Relaxed structures from a DFT study of the Si vacancy at the Si core of the Frank partial of vacancy type in SiC (P63mc)

They can include metastable forms and reference structures, such as a clean host or a free molecule. Learned potentials proposed many of the starting structures, and made any amorphous part.

The defect in the perfect supercell (C384Si383, charge +2), relaxed in r2SCAN:
767
Lattice="15.992 -20.1532 0 15.992 20.1532 0 0 0 12.3107" pbc="T T T"
C 10.659 -13.227 0
C 15.991 -13.229 -0.001
C 21.323 -13.228 0
Si 14.214 -12.596 -0.001
C 8.883 -10.703 0
C 14.214 -10.702 0
C 19.546 -10.702 0
Si 10.66 -10.078 0.001
Si 15.992 -10.078 0.001
Si 21.323 -10.078 0.001
C 10.661 -8.19 0
C 15.992 -8.19 0
C 21.323 -8.19 0
Si 7.108 -7.56 0.001
Si 12.438 -7.558 0.001
Si 17.769 -7.559 0.001
Si 23.1 -7.559 0.001
C 7.109 -5.666 -0.001
C 12.438 -5.665 0
C 17.769 -5.665 0
C 23.099 -5.665 0.001
Si 5.332 -5.042 -0.001
Si 15.991 -5.041 -0.001
Si 21.322 -5.041 -0.001
Si 26.653 -5.041 0
C 5.333 -3.154 0
C 10.662 -3.153 0
C 15.992 -3.153 0
C 21.322 -3.152 0.001
C 26.654 -3.152 0.002
Si 3.555 -2.526 -0.001
Si 8.886 -2.521 -0.001
Si 14.215 -2.521 -0.001
Si 19.545 -2.521 0
Si 24.876 -2.52 0
C 30.017 -0.682 0.009
C 3.565 -0.629 -0.001
C 8.887 -0.627 0
C 14.215 -0.627 0
C 19.545 -0.627 0.001
C 24.876 -0.626 0.002
Si 5.341 -0.001 0
Si 10.664 -0.002 0.001
Si 15.992 -0.003 0.001
Si 21.322 -0.002 0.002
Si 26.653 -0.001 0.003
C 10.663 1.886 -0.001
C 15.992 1.885 0
C 21.321 1.886 0.001
C 26.652 1.887 0.001
Si 7.112 2.519 0
Si 12.44 2.518 0
Si 17.769 2.517 0.001
Si 23.098 2.518 0.002
Si 28.428 2.521 0.001
C 7.109 4.413 -0.001
C 12.439 4.411 -0.001
C 17.768 4.411 0
C 23.098 4.412 0
C 28.428 4.415 -0.001
Si 15.991 5.035 -0.001
Si 21.321 5.036 -0.001
Si 26.65 5.038 -0.001
C 10.662 6.924 0
C 15.992 6.923 0
C 21.322 6.924 0
Si 8.885 7.556 -0.001
Si 14.214 7.555 -0.001
Si 19.544 7.555 -0.001
Si 24.874 7.557 0
C 8.884 9.45 0
C 14.215 9.448 0
C 19.545 9.449 0
Si 10.662 10.074 0.001
Si 15.992 10.072 0.001
Si 21.323 10.073 0.001
C 10.661 11.962 0
C 15.992 11.96 0
C 21.323 11.96 0
Si 12.438 12.592 0.001
Si 17.768 12.591 0.001
C 12.437 14.486 0.001
C 17.768 14.486 0
C 15.992 17.015 0.002
Si 14.21 17.622 0.004
C 15.098 -15.731 1.543
Si 13.321 -15.112 1.539
Si 18.66 -15.114 1.538
C 13.324 -13.225 1.539
C 18.658 -13.227 1.539
Si 11.547 -12.595 1.538
Si 16.88 -12.596 1.537
C 11.549 -10.702 1.539
C 16.88 -10.702 1.539
C 22.211 -10.703 1.539
Si 7.995 -10.079 1.54
Si 13.326 -10.078 1.54
Si 18.658 -10.078 1.54
C 7.995 -8.191 1.539
C 13.326 -8.19 1.539
C 18.657 -8.19 1.539
C 23.988 -8.191 1.539
Si 9.773 -7.559 1.54
Si 15.103 -7.559 1.54
Si 20.434 -7.559 1.54
Si 25.765 -7.559 1.54
C 9.773 -5.665 1.538
C 15.103 -5.665 1.539
C 20.434 -5.665 1.539
C 25.765 -5.665 1.54
Si 7.996 -5.041 1.538
Si 13.326 -5.04 1.538
Si 18.657 -5.041 1.538
Si 23.987 -5.04 1.538
C 2.672 -3.166 1.537
C 7.998 -3.153 1.539
C 13.327 -3.153 1.539
C 18.657 -3.153 1.539
C 23.988 -3.152 1.54
C 29.316 -3.163 1.546
Si 6.221 -2.522 1.538
Si 11.55 -2.521 1.538
Si 16.88 -2.521 1.538
Si 22.21 -2.521 1.539
Si 27.542 -2.522 1.541
C 6.224 -0.627 1.539
C 11.551 -0.627 1.539
C 16.88 -0.627 1.539
C 22.21 -0.627 1.54
C 27.531 -0.626 1.548
Si 2.681 0.009 1.527
Si 8.001 -0.002 1.539
Si 13.328 -0.002 1.54
Si 18.657 -0.002 1.54
Si 23.986 -0.001 1.541
C 2.67 1.889 1.536
C 7.999 1.886 1.538
C 13.327 1.885 1.538
C 18.657 1.885 1.539
C 23.986 1.886 1.54
C 29.311 1.893 1.545
Si 4.448 2.521 1.538
Si 9.775 2.518 1.539
Si 15.104 2.517 1.54
Si 20.433 2.518 1.54
Si 25.762 2.519 1.541
C 4.445 4.413 1.538
C 9.774 4.412 1.538
C 15.103 4.411 1.538
C 20.433 4.411 1.539
C 25.763 4.413 1.539
Si 7.997 5.037 1.537
Si 13.327 5.036 1.538
Si 18.656 5.036 1.538
Si 23.985 5.037 1.538
C 7.997 6.925 1.539
C 13.327 6.923 1.539
C 18.657 6.923 1.539
C 23.986 6.925 1.539
Si 6.22 7.557 1.538
Si 11.55 7.555 1.538
Si 16.88 7.555 1.538
Si 22.209 7.556 1.538
C 11.55 9.449 1.539
C 16.88 9.448 1.539
C 22.21 9.45 1.539
Si 7.997 10.075 1.54
Si 13.327 10.073 1.54
Si 18.657 10.073 1.54
C 13.326 11.961 1.539
C 18.657 11.961 1.539
Si 15.104 12.591 1.539
Si 20.435 12.591 1.54
C 15.103 14.486 1.538
C 20.437 14.484 1.538
Si 13.324 15.106 1.541
Si 18.66 15.105 1.538
Si 16.884 17.617 1.545
Si 15.091 -17.637 1.552
Si 29.314 0.014 1.565
C 0.98 -0.696 1.698
C 15.988 -18.264 3.079
Si 17.768 -17.635 3.075
C 17.768 -15.741 3.076
Si 15.991 -15.113 3.078
C 10.659 -13.227 3.078
C 15.992 -13.226 3.078
C 21.323 -13.228 3.078
Si 14.214 -12.595 3.077
Si 19.546 -12.596 3.077
C 8.883 -10.702 3.078
C 14.215 -10.702 3.078
C 19.546 -10.702 3.078
Si 10.661 -10.078 3.079
Si 15.992 -10.078 3.079
Si 21.323 -10.078 3.079
C 10.661 -8.19 3.078
C 15.992 -8.19 3.078
C 21.323 -8.19 3.078
Si 7.107 -7.559 3.079
Si 12.438 -7.558 3.078
Si 17.769 -7.559 3.079
Si 23.1 -7.559 3.079
C 7.108 -5.665 3.077
C 12.438 -5.665 3.077
C 17.769 -5.665 3.078
C 23.099 -5.665 3.078
Si 5.331 -5.042 3.076
Si 10.661 -5.04 3.076
Si 15.991 -5.041 3.077
Si 21.322 -5.041 3.077
Si 26.652 -5.042 3.078
C 5.332 -3.153 3.077
C 10.662 -3.153 3.078
C 15.992 -3.153 3.078
C 21.322 -3.152 3.078
C 26.652 -3.153 3.08
Si 3.554 -2.523 3.075
Si 8.885 -2.521 3.077
Si 14.215 -2.521 3.077
Si 19.545 -2.521 3.077
Si 24.875 -2.521 3.078
C 3.563 -0.627 3.079
C 8.887 -0.627 3.078
C 14.216 -0.627 3.078
C 19.545 -0.627 3.078
C 24.872 -0.627 3.081
C 30.2 -0.629 3.088
Si 5.339 -0.001 3.078
Si 10.664 -0.002 3.078
Si 15.992 -0.003 3.079
Si 21.321 -0.002 3.079
Si 26.646 0.001 3.088
Si 31.965 0.009 3.083
C 5.333 1.887 3.077
C 10.663 1.886 3.077
C 15.992 1.885 3.077
C 21.321 1.886 3.078
C 26.648 1.888 3.081
Si 7.111 2.519 3.078
Si 12.44 2.518 3.078
Si 17.769 2.517 3.079
Si 23.097 2.518 3.079
Si 28.423 2.524 3.084
C 7.109 4.412 3.077
C 12.439 4.411 3.077
C 17.768 4.411 3.078
C 23.098 4.412 3.078
C 28.426 4.416 3.079
Si 5.332 5.037 3.077
Si 10.662 5.036 3.076
Si 15.991 5.036 3.076
Si 21.321 5.036 3.077
Si 26.649 5.039 3.078
C 10.662 6.924 3.078
C 15.992 6.923 3.078
C 21.321 6.924 3.078
Si 8.885 7.556 3.077
Si 14.215 7.555 3.077
Si 19.544 7.555 3.077
Si 24.874 7.557 3.077
C 8.884 9.45 3.078
C 14.215 9.448 3.078
C 19.545 9.449 3.078
Si 10.661 10.074 3.079
Si 15.992 10.073 3.079
Si 21.322 10.074 3.079
C 10.66 11.961 3.078
C 15.991 11.961 3.078
C 21.322 11.961 3.078
Si 12.437 12.591 3.08
Si 17.769 12.591 3.079
C 12.436 14.484 3.08
C 17.768 14.485 3.078
Si 15.989 15.105 3.08
C 15.986 16.987 3.083
Si 14.213 17.628 3.079
Si 15.099 -17.631 4.619
C 15.101 -15.738 4.617
Si 13.324 -15.113 4.616
Si 18.657 -15.116 4.614
C 13.325 -13.226 4.617
C 18.657 -13.228 4.616
Si 11.548 -12.595 4.616
Si 16.88 -12.595 4.615
C 11.549 -10.702 4.617
C 16.881 -10.702 4.617
C 22.211 -10.703 4.617
Si 7.995 -10.078 4.618
Si 13.326 -10.077 4.617
Si 18.658 -10.078 4.617
C 7.995 -8.19 4.617
C 13.326 -8.19 4.616
C 18.657 -8.19 4.617
C 23.988 -8.191 4.617
Si 9.773 -7.559 4.617
Si 15.104 -7.559 4.617
Si 20.434 -7.559 4.617
Si 25.765 -7.56 4.618
C 9.773 -5.665 4.616
C 15.103 -5.665 4.616
C 20.434 -5.665 4.617
C 25.764 -5.666 4.618
Si 7.996 -5.041 4.615
Si 13.326 -5.04 4.615
Si 18.657 -5.041 4.616
Si 23.987 -5.041 4.616
C 2.664 -3.152 4.615
C 7.997 -3.152 4.616
C 13.327 -3.153 4.616
C 18.657 -3.153 4.617
C 23.987 -3.153 4.618
C 29.316 -3.154 4.62
Si 6.219 -2.521 4.615
Si 11.55 -2.521 4.615
Si 16.88 -2.521 4.616
Si 22.209 -2.521 4.617
Si 27.539 -2.521 4.618
C 0.885 -0.628 4.623
C 6.222 -0.627 4.617
C 11.551 -0.627 4.616
C 16.88 -0.627 4.617
C 22.209 -0.627 4.618
C 27.537 -0.626 4.621
Si 2.665 -0.002 4.615
Si 8 -0.002 4.617
Si 13.328 -0.002 4.617
Si 18.657 -0.002 4.618
Si 23.984 -0.001 4.62
Si 29.312 0 4.625
C 2.664 1.886 4.614
C 7.998 1.886 4.616
C 13.327 1.885 4.616
C 18.656 1.885 4.617
C 23.985 1.887 4.618
C 29.314 1.888 4.619
Si 4.443 2.518 4.615
Si 9.775 2.518 4.617
Si 15.104 2.517 4.617
Si 20.433 2.518 4.618
Si 25.76 2.52 4.62
C 4.442 4.412 4.615
C 9.774 4.412 4.616
C 15.103 4.411 4.616
C 20.433 4.411 4.617
C 25.762 4.414 4.617
Si 7.997 5.037 4.615
Si 13.327 5.036 4.615
Si 18.656 5.036 4.615
Si 23.985 5.037 4.616
C 7.997 6.925 4.616
C 13.327 6.923 4.617
C 18.656 6.923 4.617
C 23.986 6.925 4.617
Si 6.22 7.557 4.615
Si 11.55 7.555 4.615
Si 16.88 7.555 4.616
Si 22.209 7.556 4.616
C 11.549 9.449 4.617
C 16.88 9.449 4.617
C 22.21 9.45 4.617
Si 7.997 10.075 4.618
Si 13.327 10.072 4.618
Si 18.657 10.073 4.618
C 13.326 11.96 4.617
C 18.657 11.961 4.617
Si 15.103 12.591 4.619
Si 20.434 12.593 4.617
C 15.101 14.483 4.619
C 20.434 14.488 4.616
Si 13.325 15.111 4.617
Si 18.656 15.112 4.615
Si 16.878 17.63 4.615
C 15.989 -18.265 6.154
Si 17.768 -17.635 6.154
C 17.768 -15.741 6.154
Si 15.991 -15.114 6.153
C 10.66 -13.227 6.156
C 15.992 -13.226 6.155
C 21.323 -13.229 6.155
Si 14.214 -12.595 6.154
Si 19.546 -12.596 6.154
C 8.883 -10.702 6.156
C 14.215 -10.701 6.155
C 19.546 -10.703 6.155
Si 10.661 -10.078 6.156
Si 15.992 -10.077 6.156
Si 21.323 -10.078 6.156
C 10.661 -8.19 6.155
C 15.992 -8.19 6.155
C 21.323 -8.19 6.155
Si 7.107 -7.559 6.156
Si 12.438 -7.558 6.156
Si 17.769 -7.559 6.156
Si 23.1 -7.559 6.156
C 7.107 -5.665 6.155
C 12.438 -5.665 6.155
C 17.769 -5.665 6.155
C 23.099 -5.665 6.156
Si 5.33 -5.041 6.154
Si 10.661 -5.04 6.154
Si 15.991 -5.04 6.154
Si 21.322 -5.041 6.155
Si 26.652 -5.041 6.155
C 5.33 -3.152 6.155
C 10.662 -3.152 6.155
C 15.992 -3.153 6.155
C 21.322 -3.153 6.156
C 26.652 -3.153 6.157
Si 3.552 -2.521 6.154
Si 8.885 -2.521 6.154
Si 14.215 -2.521 6.154
Si 19.545 -2.521 6.155
Si 24.874 -2.521 6.156
C 3.554 -0.626 6.154
C 8.887 -0.627 6.154
C 14.216 -0.627 6.155
C 19.544 -0.627 6.156
C 24.873 -0.626 6.157
C 30.203 -0.626 6.158
Si 5.332 -0.002 6.155
Si 10.664 -0.002 6.156
Si 15.992 -0.003 6.156
Si 21.321 -0.002 6.157
Si 26.649 -0.001 6.159
Si 31.977 0.002 6.157
C 5.331 1.886 6.154
C 10.663 1.886 6.154
C 15.992 1.885 6.155
C 21.32 1.886 6.156
C 26.649 1.888 6.156
Si 7.109 2.518 6.155
Si 12.44 2.518 6.156
Si 17.769 2.517 6.156
Si 23.096 2.519 6.157
Si 28.425 2.521 6.157
C 7.108 4.412 6.154
C 12.439 4.411 6.155
C 17.768 4.411 6.155
C 23.097 4.412 6.156
C 28.427 4.414 6.155
Si 5.331 5.037 6.153
Si 10.662 5.036 6.154
Si 15.991 5.036 6.154
Si 21.32 5.036 6.155
Si 26.65 5.039 6.155
C 10.662 6.924 6.155
C 15.992 6.923 6.155
C 21.321 6.924 6.156
Si 8.885 7.556 6.154
Si 14.215 7.555 6.154
Si 19.544 7.555 6.155
Si 24.874 7.557 6.155
C 8.885 9.45 6.155
C 14.215 9.448 6.156
C 19.545 9.449 6.156
Si 10.662 10.074 6.156
Si 15.992 10.072 6.157
Si 21.322 10.074 6.156
C 10.661 11.962 6.156
C 15.992 11.96 6.156
C 21.322 11.962 6.155
Si 12.438 12.593 6.157
Si 17.769 12.593 6.156
C 12.437 14.487 6.157
C 17.768 14.488 6.155
Si 15.99 15.111 6.155
C 15.991 17 6.157
Si 14.213 17.631 6.157
Si 15.099 -17.629 7.689
C 15.101 -15.737 7.691
Si 13.324 -15.113 7.692
Si 18.658 -15.116 7.692
C 13.325 -13.226 7.694
C 18.658 -13.228 7.693
Si 11.548 -12.595 7.693
Si 16.881 -12.594 7.692
C 11.549 -10.702 7.695
C 16.881 -10.701 7.694
C 22.211 -10.703 7.694
Si 7.995 -10.078 7.695
Si 13.326 -10.077 7.695
Si 18.658 -10.078 7.695
C 7.995 -8.19 7.694
C 13.326 -8.19 7.694
C 18.657 -8.19 7.694
C 23.988 -8.191 7.694
Si 9.773 -7.559 7.695
Si 15.104 -7.559 7.695
Si 20.434 -7.559 7.695
Si 25.765 -7.56 7.695
C 9.773 -5.665 7.694
C 15.103 -5.665 7.694
C 20.434 -5.665 7.695
C 25.764 -5.665 7.695
Si 7.996 -5.041 7.693
Si 13.326 -5.04 7.693
Si 18.657 -5.041 7.693
Si 23.987 -5.041 7.694
C 2.665 -3.152 7.695
C 7.997 -3.152 7.694
C 13.327 -3.153 7.694
C 18.657 -3.153 7.695
C 23.987 -3.152 7.695
C 29.317 -3.153 7.696
Si 6.22 -2.521 7.692
Si 11.55 -2.521 7.693
Si 16.88 -2.521 7.693
Si 22.21 -2.521 7.694
Si 27.54 -2.521 7.695
C 0.888 -0.626 7.69
C 6.223 -0.627 7.691
C 11.551 -0.627 7.694
C 16.88 -0.627 7.694
C 22.209 -0.627 7.695
C 27.538 -0.626 7.695
Si 2.667 -0.001 7.696
Si 8.001 -0.001 7.694
Si 13.328 -0.002 7.695
Si 18.657 -0.002 7.696
Si 23.985 -0.001 7.696
Si 29.313 0 7.694
C 2.665 1.887 7.693
C 7.998 1.886 7.692
C 13.327 1.885 7.694
C 18.656 1.885 7.694
C 23.985 1.886 7.695
C 29.315 1.889 7.693
Si 4.444 2.518 7.693
Si 9.775 2.518 7.694
Si 15.104 2.517 7.695
Si 20.433 2.518 7.696
Si 25.76 2.52 7.695
C 4.443 4.412 7.693
C 9.774 4.412 7.693
C 15.104 4.411 7.694
C 20.433 4.411 7.694
C 25.762 4.414 7.694
Si 7.997 5.037 7.692
Si 13.327 5.036 7.693
Si 18.656 5.036 7.693
Si 23.985 5.037 7.693
C 7.997 6.925 7.694
C 13.327 6.923 7.694
C 18.657 6.923 7.694
C 23.986 6.925 7.695
Si 6.22 7.557 7.692
Si 11.55 7.555 7.693
Si 16.88 7.555 7.693
Si 22.209 7.556 7.693
C 11.55 9.449 7.695
C 16.88 9.448 7.695
C 22.21 9.45 7.694
Si 7.997 10.075 7.695
Si 13.327 10.073 7.695
Si 18.657 10.073 7.695
C 13.326 11.96 7.694
C 18.657 11.961 7.694
Si 15.103 12.591 7.695
Si 20.434 12.594 7.695
C 15.102 14.485 7.694
C 20.434 14.488 7.694
Si 13.325 15.111 7.694
Si 18.657 15.112 7.693
Si 16.878 17.631 7.696
C 15.988 -18.258 9.225
Si 17.769 -17.633 9.232
C 17.768 -15.739 9.232
Si 15.991 -15.111 9.227
C 10.659 -13.227 9.233
C 15.992 -13.225 9.231
C 21.324 -13.228 9.232
Si 14.214 -12.594 9.232
Si 19.546 -12.596 9.231
C 8.883 -10.702 9.233
C 14.215 -10.701 9.233
C 19.546 -10.702 9.233
Si 10.66 -10.078 9.234
Si 15.992 -10.078 9.234
Si 21.323 -10.078 9.234
C 10.661 -8.19 9.233
C 15.992 -8.19 9.233
C 21.323 -8.19 9.233
Si 7.107 -7.559 9.234
Si 12.438 -7.558 9.234
Si 17.769 -7.559 9.234
Si 23.1 -7.559 9.234
C 7.108 -5.665 9.232
C 12.438 -5.665 9.233
C 17.769 -5.665 9.233
C 23.099 -5.665 9.234
Si 5.331 -5.042 9.232
Si 10.661 -5.04 9.232
Si 15.991 -5.041 9.232
Si 21.322 -5.041 9.232
Si 26.652 -5.041 9.233
C 5.332 -3.153 9.233
C 10.662 -3.153 9.233
C 15.992 -3.153 9.233
C 21.322 -3.152 9.234
C 26.653 -3.153 9.235
Si 3.555 -2.522 9.233
Si 8.885 -2.521 9.232
Si 14.215 -2.521 9.232
Si 19.545 -2.521 9.233
Si 24.875 -2.521 9.233
C 3.567 -0.626 9.228
C 8.887 -0.627 9.232
C 14.216 -0.627 9.233
C 19.545 -0.627 9.234
C 24.873 -0.627 9.234
C 30.204 -0.626 9.231
Si 5.342 0 9.232
Si 10.664 -0.002 9.233
Si 15.992 -0.003 9.234
Si 21.321 -0.002 9.235
Si 26.648 0.001 9.23
Si 31.967 0.017 9.231
C 5.335 1.887 9.231
C 10.663 1.886 9.232
C 15.992 1.885 9.233
C 21.321 1.886 9.234
C 26.649 1.888 9.232
Si 7.112 2.519 9.232
Si 12.44 2.518 9.233
Si 17.769 2.517 9.234
Si 23.098 2.518 9.235
Si 28.423 2.524 9.229
C 7.11 4.413 9.232
C 12.439 4.411 9.232
C 17.768 4.411 9.233
C 23.098 4.412 9.233
C 28.425 4.416 9.231
Si 5.333 5.038 9.23
Si 10.662 5.036 9.231
Si 15.991 5.035 9.232
Si 21.321 5.036 9.232
Si 26.649 5.039 9.232
C 10.662 6.924 9.233
C 15.992 6.923 9.233
C 21.321 6.924 9.233
Si 8.885 7.556 9.232
Si 14.215 7.555 9.232
Si 19.544 7.555 9.232
Si 24.874 7.557 9.232
C 8.884 9.45 9.233
C 14.215 9.449 9.233
C 19.545 9.449 9.233
Si 10.662 10.074 9.234
Si 15.992 10.073 9.234
Si 21.322 10.074 9.234
C 10.661 11.962 9.233
C 15.992 11.961 9.233
C 21.322 11.962 9.232
Si 12.438 12.592 9.234
Si 17.769 12.592 9.233
C 12.437 14.485 9.232
C 17.769 14.486 9.233
Si 15.99 15.107 9.231
C 15.989 16.992 9.233
Si 14.215 17.629 9.235
C 0.99 -0.682 10.613
Si 15.09 -17.628 10.751
C 15.097 -15.726 10.762
Si 13.321 -15.11 10.768
Si 18.66 -15.113 10.768
C 13.324 -13.224 10.771
C 18.658 -13.226 10.771
Si 11.547 -12.594 10.771
Si 16.88 -12.596 10.771
C 11.548 -10.701 10.772
C 16.88 -10.702 10.772
C 22.211 -10.703 10.772
Si 7.995 -10.079 10.773
Si 13.326 -10.078 10.773
Si 18.658 -10.078 10.773
C 7.995 -8.191 10.771
C 13.326 -8.19 10.772
C 18.657 -8.19 10.772
C 23.988 -8.191 10.772
Si 9.773 -7.559 10.773
Si 15.103 -7.559 10.773
Si 20.434 -7.559 10.773
Si 25.765 -7.559 10.773
C 9.773 -5.665 10.771
C 15.103 -5.665 10.772
C 20.434 -5.665 10.772
C 25.765 -5.665 10.773
Si 7.996 -5.041 10.77
Si 13.326 -5.04 10.771
Si 18.657 -5.041 10.771
Si 23.987 -5.04 10.772
C 2.672 -3.163 10.774
C 7.998 -3.153 10.771
C 13.327 -3.153 10.772
C 18.657 -3.153 10.772
C 23.988 -3.152 10.773
C 29.318 -3.161 10.77
Si 6.221 -2.521 10.77
Si 11.55 -2.521 10.771
Si 16.88 -2.521 10.771
Si 22.21 -2.521 10.772
Si 27.543 -2.521 10.772
C 6.225 -0.627 10.771
C 11.551 -0.627 10.771
C 16.88 -0.627 10.772
C 22.21 -0.627 10.773
C 27.535 -0.625 10.769
Si 2.689 0.014 10.781
Si 8.001 -0.002 10.772
Si 13.328 -0.002 10.773
Si 18.657 -0.002 10.773
Si 23.986 -0.001 10.774
Si 29.32 0.017 10.758
C 2.675 1.893 10.768
C 7.999 1.887 10.771
C 13.327 1.885 10.771
C 18.657 1.885 10.772
C 23.986 1.886 10.773
C 29.312 1.895 10.766
Si 4.451 2.523 10.77
Si 9.776 2.518 10.772
Si 15.104 2.517 10.773
Si 20.433 2.518 10.773
Si 25.762 2.519 10.773
C 4.446 4.415 10.77
C 9.774 4.412 10.771
C 15.103 4.411 10.771
C 20.433 4.411 10.772
C 25.763 4.413 10.772
Si 7.997 5.037 10.77
Si 13.327 5.036 10.771
Si 18.656 5.036 10.771
Si 23.985 5.037 10.771
C 7.997 6.925 10.771
C 13.327 6.923 10.772
C 18.657 6.923 10.772
C 23.986 6.925 10.772
Si 6.22 7.557 10.77
Si 11.55 7.555 10.771
Si 16.88 7.555 10.771
Si 22.21 7.556 10.771
C 11.55 9.449 10.772
C 16.88 9.448 10.772
C 22.21 9.449 10.772
Si 7.997 10.075 10.773
Si 13.327 10.073 10.773
Si 18.657 10.073 10.773
C 13.326 11.961 10.772
C 18.657 11.961 10.772
Si 15.103 12.591 10.773
Si 20.435 12.591 10.773
C 15.103 14.486 10.773
C 20.436 14.485 10.772
Si 13.325 15.107 10.77
Si 18.66 15.106 10.771
Si 16.885 17.622 10.77
C 15.986 -18.07 12.301
Si 17.787 -17.638 12.307
C 17.775 -15.732 12.309
Si 15.99 -15.12 12.308
Si 19.546 -12.596 12.309
Si 10.661 -5.04 12.309
C 5.335 1.887 12.309
Si 5.333 5.038 12.309
Si 10.662 5.036 12.309
Si 15.991 15.109 12.309
